Relaxed surfaces of PNi8Al2 (I4/mmm)

Miller indices refer to the conventional cell with roughly a = 3.6 Å, c = 18.9 Å. A slab's termination, or an adsorbate's site, needn't be the most stable one. Unless it was free, the lattice is the bulk crystal's, which may come from another functional.

A (001) slab (4 Al, 16 Ni and 2 P atoms), relaxed in RPBE:
22
Lattice="5.1644 0 0 0 5.1644 0 0 0 23.7187" pbc="T T F"
P 0 0 7.346
Ni 1.354 1.352 8.352
Ni 3.811 1.352 8.352
Ni 1.354 3.812 8.352
Ni 3.811 3.812 8.352
Ni 0 0 10.098
Al 2.582 0 10.077
Al 0 2.582 10.06
Ni 2.582 2.582 10.162
Ni 1.275 1.291 11.859
Ni 3.889 1.291 11.859
Ni 1.275 3.873 11.859
Ni 3.889 3.873 11.859
Ni 2.582 0 13.557
Ni 0 2.582 13.621
Al 2.582 2.582 13.642
Al 0 0 13.659
Ni 1.354 1.23 15.367
Ni 3.811 1.23 15.367
Ni 1.354 3.934 15.367
Ni 3.811 3.934 15.367
P 0 2.582 16.373

A (001) slab with C added as an adsorbate (8 Al, 1 C, 32 Ni and 4 P atoms), relaxed in RPBE with the first 26 atoms held:
45
Lattice="5.1644 5.1644 0 -5.1644 5.1644 0 0 0 23.7187" pbc="T T F"
P 0 0 6.096
P 0 5.164 6.096
Ni -3.811 3.812 7.102
Ni -1.354 3.812 7.102
Ni 1.354 3.812 7.102
Ni 3.811 3.812 7.102
Ni -3.811 6.517 7.102
Ni -1.354 6.517 7.102
Ni 1.354 6.517 7.102
Ni 3.811 6.517 7.102
Ni 0 0 8.848
Al 0 2.582 8.81
Al -2.582 5.164 8.827
Ni 0 5.164 8.848
Al 2.582 5.164 8.827
Al 0 7.747 8.81
Ni -2.582 2.582 8.912
Ni 2.582 2.582 8.912
Ni -1.275 1.291 10.609
Ni 1.275 1.291 10.609
Ni -1.275 3.873 10.609
Ni 1.275 3.873 10.609
Ni -1.275 6.455 10.609
Ni 1.275 6.455 10.609
Ni -1.275 9.038 10.609
Ni 1.275 9.038 10.609
Ni 0 2.582 12.335
Ni -2.582 5.164 12.334
Ni 2.582 5.164 12.343
Ni 0 7.747 12.335
Al 2.582 2.627 12.386
Al 0.046 5.164 12.405
Al 5.118 5.164 12.405
Al 2.582 7.701 12.386
Ni 1.29 1.294 14.133
Ni -1.29 3.87 14.133
Ni 1.316 3.894 14.146
Ni 3.849 3.894 14.146
Ni 1.316 6.435 14.146
Ni 3.849 6.435 14.146
Ni -1.29 6.459 14.133
Ni 1.29 9.034 14.133
C -2.582 5.164 14.33
P 0 2.582 15.347
P 0 7.747 15.347

A (001) slab with O added as an adsorbate (8 Al, 32 Ni, 1 O and 4 P atoms), relaxed in RPBE with the first 26 atoms held:
45
Lattice="5.1644 5.1644 0 -5.1644 5.1644 0 0 0 23.7187" pbc="T T F"
P 0 0 6.096
P 0 5.164 6.096
Ni -3.811 3.812 7.102
Ni -1.354 3.812 7.102
Ni 1.354 3.812 7.102
Ni 3.811 3.812 7.102
Ni -3.811 6.517 7.102
Ni -1.354 6.517 7.102
Ni 1.354 6.517 7.102
Ni 3.811 6.517 7.102
Ni 0 0 8.848
Al 0 2.582 8.81
Al -2.582 5.164 8.827
Ni 0 5.164 8.848
Al 2.582 5.164 8.827
Al 0 7.747 8.81
Ni -2.582 2.582 8.912
Ni 2.582 2.582 8.912
Ni -1.275 1.291 10.609
Ni 1.275 1.291 10.609
Ni -1.275 3.873 10.609
Ni 1.275 3.873 10.609
Ni -1.275 6.455 10.609
Ni 1.275 6.455 10.609
Ni -1.275 9.038 10.609
Ni 1.275 9.038 10.609
Ni 2.582 5.164 12.236
Ni -2.582 5.164 12.314
Al -2.582 2.59 12.384
Ni 0 2.582 12.389
Al -5.156 5.164 12.403
Al -0.009 5.164 12.403
Al -2.582 7.739 12.384
Ni 0 7.747 12.389
Ni -3.825 3.917 14.12
Ni -1.339 3.917 14.12
Ni -3.825 6.411 14.12
Ni -1.339 6.411 14.12
Ni 1.344 3.926 14.157
Ni 3.82 3.926 14.157
Ni 1.344 6.403 14.157
Ni 3.82 6.403 14.157
O 2.582 5.164 14.997
P 0 2.582 15.196
P 0 7.747 15.196

A (116) slab (10 Al, 40 Ni and 5 P atoms), relaxed in RPBE:
55
Lattice="5.1644 0 0 0 12.4439 0 0 0 22.4365" pbc="T T F"
P 0 0.02 7.118
Ni 1.305 1.875 7.054
Ni 3.86 1.875 7.054
Al 0 3.989 7.069
Ni 2.582 4.057 7.159
Ni 1.292 6.201 7.231
Ni 3.872 6.201 7.231
Ni 2.582 8.341 7.306
Al 0 8.412 7.267
Ni 1.261 10.594 7.397
Ni 3.903 10.594 7.397
Ni 1.286 0.222 8.988
Ni 3.878 0.222 8.988
Al 2.582 2.406 9.121
Ni 0 2.435 9.168
Ni 1.284 4.598 9.203
Ni 3.88 4.598 9.203
P 2.582 10.846 9.164
Ni 0 6.778 9.268
Al 2.582 6.803 9.309
Ni 1.291 8.997 9.397
Ni 3.873 8.997 9.397
Ni 1.294 11.067 11.016
Ni 3.871 11.067 11.016
Al 0 0.799 11.125
Ni 2.582 0.847 11.155
Ni 1.297 3.007 11.218
Ni 3.868 3.007 11.218
P 0 9.229 11.218
Al 0 5.215 11.312
Ni 2.582 5.167 11.282
Ni 1.294 7.391 11.421
Ni 3.871 7.391 11.421
Ni 1.291 9.461 13.039
Ni 3.873 9.461 13.039
Al 2.582 11.655 13.128
Ni 1.284 1.416 13.233
Ni 3.88 1.416 13.233
Ni 0 11.68 13.168
Ni 0 3.579 13.269
Al 2.582 3.608 13.315
P 2.582 7.612 13.273
Ni 1.286 5.792 13.449
Ni 3.878 5.792 13.449
Ni 1.261 7.864 15.039
Ni 3.903 7.864 15.039
Ni 2.582 10.117 15.131
Al 0 10.046 15.17
Ni 1.292 12.257 15.205
Ni 3.872 12.257 15.205
Ni 2.582 1.957 15.277
P 0 5.994 15.318
Al 0 2.025 15.367
Ni 1.305 4.139 15.382
Ni 3.86 4.139 15.382

A (116) slab with C added as an adsorbate (20 Al, 1 C, 80 Ni and 10 P atoms), relaxed in RPBE with the first 62 atoms held:
111
Lattice="10.3288 0 0 0 12.4439 0 0 0 22.4365" pbc="T T F"
Ni 1.305 1.875 5.804
Ni 3.86 1.875 5.804
Ni 6.469 1.875 5.804
Ni 9.024 1.875 5.804
Al 0 3.989 5.819
Al 5.164 3.989 5.819
P 0 0.02 5.868
P 5.164 0.02 5.868
Ni 2.582 4.057 5.909
Ni 7.747 4.057 5.909
Ni 1.292 6.201 5.981
Ni 3.872 6.201 5.981
Ni 6.456 6.201 5.981
Ni 9.037 6.201 5.981
Al 0 8.412 6.017
Al 5.164 8.412 6.017
Ni 2.582 8.341 6.056
Ni 7.747 8.341 6.056
Ni 1.261 10.594 6.147
Ni 3.903 10.594 6.147
Ni 6.426 10.594 6.147
Ni 9.067 10.594 6.147
Ni 1.286 0.222 7.738
Ni 3.878 0.222 7.738
Ni 6.45 0.222 7.738
Ni 9.043 0.222 7.738
Ni 0 2.435 7.918
Al 2.582 2.406 7.871
Ni 5.164 2.435 7.918
Al 7.747 2.406 7.871
P 2.582 10.846 7.914
P 7.747 10.846 7.914
Ni 1.284 4.598 7.953
Ni 3.88 4.598 7.953
Ni 6.449 4.598 7.953
Ni 9.045 4.598 7.953
Ni 0 6.778 8.018
Ni 5.164 6.778 8.018
Al 2.582 6.803 8.059
Al 7.747 6.803 8.059
Ni 1.291 8.997 8.147
Ni 3.873 8.997 8.147
Ni 6.456 8.997 8.147
Ni 9.037 8.997 8.147
Ni 1.294 11.067 9.766
Ni 3.871 11.067 9.766
Ni 6.458 11.067 9.766
Ni 9.035 11.067 9.766
Al 0 0.799 9.875
Ni 2.582 0.847 9.905
Al 5.164 0.799 9.875
Ni 7.747 0.847 9.905
Ni 1.297 3.007 9.968
Ni 3.868 3.007 9.968
Ni 6.461 3.007 9.968
Ni 9.032 3.007 9.968
Ni 2.582 5.167 10.032
Ni 7.747 5.167 10.032
P 0 9.229 9.968
P 5.164 9.229 9.968
Al 0 5.215 10.062
Al 5.164 5.215 10.062
Ni 1.293 7.401 10.178
Ni 3.871 7.4 10.178
Ni 6.457 7.386 10.163
Ni 9.037 7.386 10.163
Ni 6.458 9.438 11.777
Ni 9.036 9.438 11.777
Ni 1.306 9.488 11.818
Ni 3.859 9.489 11.819
Al 7.747 11.633 11.837
Al 2.582 11.695 11.9
Ni 5.197 11.666 11.89
Ni 10.298 11.666 11.891
Ni 1.282 1.422 11.99
Ni 3.882 1.422 11.988
Ni 6.445 1.414 11.987
Ni 9.048 1.415 11.987
Ni 5.165 3.585 12.014
Ni 10.328 3.586 12.014
P 2.582 7.622 12.021
P 7.747 7.596 12.016
Al 2.582 3.584 12.086
Al 7.746 3.61 12.07
Ni 1.294 5.792 12.202
Ni 3.87 5.791 12.202
Ni 6.444 5.792 12.195
Ni 9.049 5.793 12.194
Ni 6.427 7.841 13.79
Ni 9.067 7.842 13.79
Ni 1.271 7.878 13.79
Ni 3.894 7.878 13.79
Al 5.212 10.009 13.909
Al 10.282 10.01 13.909
Ni 7.747 10.104 13.865
Ni 6.558 12.264 13.934
Ni 8.935 12.266 13.932
Ni 7.746 1.995 14.034
Ni 2.581 10.343 14.007
Ni 0.948 12.277 14.001
Ni 4.217 12.276 13.995
Al 5.203 2.081 14.12
Al 10.289 2.083 14.119
Ni 1.322 4.112 14.13
Ni 3.843 4.112 14.13
Ni 6.475 4.178 14.145
Ni 9.017 4.179 14.145
P 0.023 5.993 14.063
P 5.141 5.992 14.063
Ni 2.583 1.723 14.186
C 2.583 12.22 14.617

A (116) slab with C added as an adsorbate (20 Al, 1 C, 80 Ni and 10 P atoms), relaxed in RPBE with the first 62 atoms held:
111
Lattice="10.3288 0 0 0 12.4439 0 0 0 22.4365" pbc="T T F"
Ni 1.305 1.875 5.804
Ni 3.86 1.875 5.804
Ni 6.469 1.875 5.804
Ni 9.024 1.875 5.804
Al 0 3.989 5.819
Al 5.164 3.989 5.819
P 0 0.02 5.868
P 5.164 0.02 5.868
Ni 2.582 4.057 5.909
Ni 7.747 4.057 5.909
Ni 1.292 6.201 5.981
Ni 3.872 6.201 5.981
Ni 6.456 6.201 5.981
Ni 9.037 6.201 5.981
Al 0 8.412 6.017
Al 5.164 8.412 6.017
Ni 2.582 8.341 6.056
Ni 7.747 8.341 6.056
Ni 1.261 10.594 6.147
Ni 3.903 10.594 6.147
Ni 6.426 10.594 6.147
Ni 9.067 10.594 6.147
Ni 1.286 0.222 7.738
Ni 3.878 0.222 7.738
Ni 6.45 0.222 7.738
Ni 9.043 0.222 7.738
Ni 0 2.435 7.918
Al 2.582 2.406 7.871
Ni 5.164 2.435 7.918
Al 7.747 2.406 7.871
P 2.582 10.846 7.914
P 7.747 10.846 7.914
Ni 1.284 4.598 7.953
Ni 3.88 4.598 7.953
Ni 6.449 4.598 7.953
Ni 9.045 4.598 7.953
Ni 0 6.778 8.018
Ni 5.164 6.778 8.018
Al 2.582 6.803 8.059
Al 7.747 6.803 8.059
Ni 1.291 8.997 8.147
Ni 3.873 8.997 8.147
Ni 6.456 8.997 8.147
Ni 9.037 8.997 8.147
Ni 1.294 11.067 9.766
Ni 3.871 11.067 9.766
Ni 6.458 11.067 9.766
Ni 9.035 11.067 9.766
Al 0 0.799 9.875
Ni 2.582 0.847 9.905
Al 5.164 0.799 9.875
Ni 7.747 0.847 9.905
Ni 1.297 3.007 9.968
Ni 3.868 3.007 9.968
Ni 6.461 3.007 9.968
Ni 9.032 3.007 9.968
Ni 2.582 5.167 10.032
Ni 7.747 5.167 10.032
P 0 9.229 9.968
P 5.164 9.229 9.968
Al 0 5.215 10.062
Al 5.164 5.215 10.062
Ni 1.294 7.386 10.178
Ni 3.871 7.386 10.178
Ni 6.456 7.39 10.167
Ni 9.037 7.39 10.167
Ni 1.294 9.46 11.785
Ni 3.87 9.46 11.785
Ni 6.454 9.465 11.785
Ni 9.039 9.465 11.785
Al 7.747 11.649 11.87
Ni 0.002 11.68 11.915
Al 2.582 11.656 11.873
Ni 5.162 11.68 11.915
Ni 1.294 1.43 12.003
Ni 3.87 1.43 12.003
Ni 6.452 1.409 11.97
Ni 9.041 1.409 11.97
Ni 0.012 3.569 12.024
Ni 5.152 3.569 12.024
P 2.582 7.603 12.028
P 7.747 7.62 12.009
Al 2.582 3.609 12.056
Al 7.746 3.608 12.06
Ni 1.278 5.774 12.222
Ni 3.886 5.774 12.222
Ni 6.454 5.797 12.195
Ni 9.04 5.798 12.195
Ni 1.256 7.871 13.79
Ni 3.908 7.871 13.79
Ni 6.435 7.885 13.785
Ni 9.058 7.885 13.785
Al 0.002 10.054 13.92
Ni 2.582 10.104 13.881
Al 5.162 10.054 13.92
Ni 7.747 10.114 13.878
Ni 6.466 12.242 13.949
Ni 9.027 12.242 13.949
Ni 7.746 1.952 14.019
Ni 1.301 12.244 13.956
Ni 3.863 12.244 13.955
Al 5.22 1.983 14.086
Al 10.273 1.983 14.086
Ni 6.476 4.142 14.129
Ni 9.017 4.142 14.129
P 5.209 6.027 14.075
P 10.284 6.027 14.075
Ni 2.583 1.929 14.158
Ni 1.244 4.137 14.212
Ni 3.92 4.137 14.212
C 2.582 3.416 15.133

A (116) slab with O added as an adsorbate (20 Al, 80 Ni, 1 O and 10 P atoms), relaxed in RPBE with the first 62 atoms held:
111
Lattice="10.3288 0 0 0 12.4439 0 0 0 22.4365" pbc="T T F"
Ni 1.305 1.875 5.804
Ni 3.86 1.875 5.804
Ni 6.469 1.875 5.804
Ni 9.024 1.875 5.804
Al 0 3.989 5.819
Al 5.164 3.989 5.819
P 0 0.02 5.868
P 5.164 0.02 5.868
Ni 2.582 4.057 5.909
Ni 7.747 4.057 5.909
Ni 1.292 6.201 5.981
Ni 3.872 6.201 5.981
Ni 6.456 6.201 5.981
Ni 9.037 6.201 5.981
Al 0 8.412 6.017
Al 5.164 8.412 6.017
Ni 2.582 8.341 6.056
Ni 7.747 8.341 6.056
Ni 1.261 10.594 6.147
Ni 3.903 10.594 6.147
Ni 6.426 10.594 6.147
Ni 9.067 10.594 6.147
Ni 1.286 0.222 7.738
Ni 3.878 0.222 7.738
Ni 6.45 0.222 7.738
Ni 9.043 0.222 7.738
Ni 0 2.435 7.918
Al 2.582 2.406 7.871
Ni 5.164 2.435 7.918
Al 7.747 2.406 7.871
P 2.582 10.846 7.914
P 7.747 10.846 7.914
Ni 1.284 4.598 7.953
Ni 3.88 4.598 7.953
Ni 6.449 4.598 7.953
Ni 9.045 4.598 7.953
Ni 0 6.778 8.018
Ni 5.164 6.778 8.018
Al 2.582 6.803 8.059
Al 7.747 6.803 8.059
Ni 1.291 8.997 8.147
Ni 3.873 8.997 8.147
Ni 6.456 8.997 8.147
Ni 9.037 8.997 8.147
Ni 1.294 11.067 9.766
Ni 3.871 11.067 9.766
Ni 6.458 11.067 9.766
Ni 9.035 11.067 9.766
Al 0 0.799 9.875
Ni 2.582 0.847 9.905
Al 5.164 0.799 9.875
Ni 7.747 0.847 9.905
Ni 1.297 3.007 9.968
Ni 3.868 3.007 9.968
Ni 6.461 3.007 9.968
Ni 9.032 3.007 9.968
Ni 2.582 5.167 10.032
Ni 7.747 5.167 10.032
P 0 9.229 9.968
P 5.164 9.229 9.968
Al 0 5.215 10.062
Al 5.164 5.215 10.062
Ni 1.29 7.386 10.181
Ni 3.869 7.392 10.167
Ni 6.455 7.39 10.167
Ni 9.035 7.393 10.164
Ni 1.29 9.46 11.789
Ni 3.872 9.46 11.786
Ni 6.452 9.462 11.788
Ni 9.034 9.46 11.786
Al 2.583 11.652 11.866
Ni 5.158 11.683 11.913
Al 7.74 11.651 11.872
Ni 10.321 11.676 11.909
Ni 1.266 1.414 12.006
Ni 3.851 1.431 12.001
Ni 6.44 1.409 11.97
Ni 9.047 1.411 11.99
Ni 0 3.563 12.038
Ni 5.159 3.572 12.012
P 2.584 7.612 12.023
P 7.741 7.614 12.013
Al 2.569 3.606 12.084
Al 7.742 3.606 12.057
Ni 1.296 5.774 12.22
Ni 3.882 5.79 12.188
Ni 6.452 5.791 12.195
Ni 9.045 5.799 12.179
Ni 1.26 7.87 13.788
Ni 3.903 7.859 13.789
Ni 6.425 7.866 13.783
Ni 9.06 7.869 13.783
Al 5.163 10.044 13.921
Al 10.322 10.038 13.919
Ni 2.598 10.1 13.88
Ni 7.738 10.111 13.881
Ni 1.286 12.2 13.917
Ni 3.864 12.249 13.943
Ni 9.026 12.235 13.947
Ni 6.455 12.251 13.947
Ni 7.724 1.955 14.017
P 10.315 6.015 14.048
Ni 2.623 1.947 14.117
Al 5.172 2.015 14.109
Ni 6.464 4.135 14.13
Ni 3.899 4.159 14.113
Ni 8.974 4.183 14.113
P 5.175 6.002 14.065
Al 10.222 1.985 14.207
Ni 1.258 4.184 14.193
O 1.26 2.585 15.254

A (116) slab with O added as an adsorbate (20 Al, 80 Ni, 1 O and 10 P atoms), relaxed in RPBE with the first 62 atoms held:
111
Lattice="10.3288 0 0 0 12.4439 0 0 0 22.4365" pbc="T T F"
Ni 1.305 1.875 5.804
Ni 3.86 1.875 5.804
Ni 6.469 1.875 5.804
Ni 9.024 1.875 5.804
Al 0 3.989 5.819
Al 5.164 3.989 5.819
P 0 0.02 5.868
P 5.164 0.02 5.868
Ni 2.582 4.057 5.909
Ni 7.747 4.057 5.909
Ni 1.292 6.201 5.981
Ni 3.872 6.201 5.981
Ni 6.456 6.201 5.981
Ni 9.037 6.201 5.981
Al 0 8.412 6.017
Al 5.164 8.412 6.017
Ni 2.582 8.341 6.056
Ni 7.747 8.341 6.056
Ni 1.261 10.594 6.147
Ni 3.903 10.594 6.147
Ni 6.426 10.594 6.147
Ni 9.067 10.594 6.147
Ni 1.286 0.222 7.738
Ni 3.878 0.222 7.738
Ni 6.45 0.222 7.738
Ni 9.043 0.222 7.738
Ni 0 2.435 7.918
Al 2.582 2.406 7.871
Ni 5.164 2.435 7.918
Al 7.747 2.406 7.871
P 2.582 10.846 7.914
P 7.747 10.846 7.914
Ni 1.284 4.598 7.953
Ni 3.88 4.598 7.953
Ni 6.449 4.598 7.953
Ni 9.045 4.598 7.953
Ni 0 6.778 8.018
Ni 5.164 6.778 8.018
Al 2.582 6.803 8.059
Al 7.747 6.803 8.059
Ni 1.291 8.997 8.147
Ni 3.873 8.997 8.147
Ni 6.456 8.997 8.147
Ni 9.037 8.997 8.147
Ni 1.294 11.067 9.766
Ni 3.871 11.067 9.766
Ni 6.458 11.067 9.766
Ni 9.035 11.067 9.766
Al 0 0.799 9.875
Ni 2.582 0.847 9.905
Al 5.164 0.799 9.875
Ni 7.747 0.847 9.905
Ni 1.297 3.007 9.968
Ni 3.868 3.007 9.968
Ni 6.461 3.007 9.968
Ni 9.032 3.007 9.968
Ni 2.582 5.167 10.032
Ni 7.747 5.167 10.032
P 0 9.229 9.968
P 5.164 9.229 9.968
Al 0 5.215 10.062
Al 5.164 5.215 10.062
Ni 1.293 7.39 10.168
Ni 3.871 7.391 10.163
Ni 6.459 7.393 10.165
Ni 9.037 7.389 10.165
Ni 1.296 9.462 11.78
Ni 3.874 9.456 11.776
Ni 6.461 9.458 11.784
Ni 9.043 9.459 11.784
Al 7.746 11.647 11.864
Ni 0.006 11.683 11.901
Al 2.59 11.666 11.888
Ni 5.142 11.672 11.93
Ni 1.299 1.44 12.013
Ni 3.882 1.416 11.986
Ni 6.433 1.41 12.002
Ni 9.044 1.413 11.969
Ni 5.167 3.57 12.04
Ni 10.323 3.581 12.012
P 2.583 7.614 12.018
P 7.755 7.614 12.017
Al 2.591 3.603 12.075
Al 7.745 3.611 12.063
Ni 1.293 5.791 12.194
Ni 3.884 5.801 12.178
Ni 6.455 5.804 12.187
Ni 9.047 5.794 12.195
Ni 1.272 7.861 13.79
Ni 3.912 7.868 13.782
Ni 6.44 7.872 13.79
Ni 9.077 7.86 13.786
Al 0.011 10.034 13.91
Al 5.175 10.045 13.902
Ni 2.598 10.107 13.85
Ni 7.766 10.099 13.876
Ni 1.241 12.239 13.936
Ni 6.509 12.226 13.923
Ni 9.039 12.253 13.943
Ni 7.766 1.967 14.017
Ni 2.537 1.967 14.123
Al 10.308 2.035 14.113
Ni 1.292 4.141 14.113
Ni 3.847 4.222 14.121
Ni 6.498 4.188 14.139
Ni 9.022 4.153 14.133
P 0.006 5.996 14.065
P 5.177 6.017 14.054
Ni 3.874 12.237 14.05
Al 5.271 2.088 14.199
O 3.956 1.333 15.191
